Relaxed surfaces of ThPd5Ga2 (I4/mmm)

Miller indices refer to the conventional cell with roughly a = 4.2 Å, c = 15.0 Å. A slab's termination, or an adsorbate's site, needn't be the most stable one. Unless it was free, the lattice is the bulk crystal's, which may come from another functional.

A (001) slab (2 Ga, 5 Pd and 1 Th atoms), relaxed in RPBE:
8
Lattice="4.2966 0 0 0 4.2966 0 0 0 23.0277" pbc="T T F"
Ga 0 0 8.085
Pd 2.148 0 9.411
Pd 0 2.148 9.411
Pd 0 0 11.514
Th 2.148 2.148 11.514
Pd 2.148 0 13.617
Pd 0 2.148 13.617
Ga 0 0 14.943

A (001) slab with CO added as an adsorbate (1 C, 4 Ga, 1 O, 10 Pd and 2 Th atoms), relaxed in RPBE with the first 10 atoms held:
18
Lattice="4.2966 4.2966 0 -4.2966 4.2966 0 0 0 23.0277" pbc="T T F"
Ga 0 0 6.835
Ga 0 4.297 6.835
Pd 0 2.148 8.161
Pd -2.148 4.297 8.161
Pd 2.148 4.297 8.161
Pd 0 6.445 8.161
Pd 0 0 10.264
Th -2.148 2.148 10.264
Th 2.148 2.148 10.264
Pd 0 4.297 10.264
Pd 0 2.149 12.372
Pd -2.148 4.297 12.372
Pd 2.148 4.297 12.372
Pd 0 6.445 12.372
Ga 0 0 13.717
Ga 0 4.297 13.717
C -2.148 3.774 17.867
O -2.148 4.794 18.377

A (001) slab with CO added as an adsorbate (1 C, 4 Ga, 1 O, 10 Pd and 2 Th atoms), relaxed in RPBE with the first 10 atoms held:
18
Lattice="4.2966 4.2966 0 -4.2966 4.2966 0 0 0 23.0277" pbc="T T F"
Ga 0 0 6.835
Ga 0 4.297 6.835
Pd 0 2.148 8.161
Pd -2.148 4.297 8.161
Pd 2.148 4.297 8.161
Pd 0 6.445 8.161
Pd 0 0 10.264
Th -2.148 2.148 10.264
Th 2.148 2.148 10.264
Pd 0 4.297 10.264
Pd 0 2.085 12.37
Pd -2.213 4.298 12.371
Pd 2.213 4.298 12.371
Pd 0 6.512 12.373
Ga 0 4.299 13.519
Ga 0 0.003 13.912
C 0 4.28 15.625
O 0 4.27 16.776

A (001) slab (4 Ga, 10 Pd and 2 Th atoms), relaxed in RPBE with the first 10 atoms held:
16
Lattice="4.2966 4.2966 0 -4.2966 4.2966 0 0 0 23.0277" pbc="T T F"
Ga 0 0 6.835
Ga 0 4.297 6.835
Pd 0 2.148 8.161
Pd -2.148 4.297 8.161
Pd 2.148 4.297 8.161
Pd 0 6.445 8.161
Pd 0 0 10.264
Th -2.148 2.148 10.264
Th 2.148 2.148 10.264
Pd 0 4.297 10.264
Pd 0 2.149 12.372
Pd -2.148 4.297 12.372
Pd 2.148 4.297 12.372
Pd 0 6.445 12.372
Ga 0 0 13.717
Ga 0 4.297 13.717
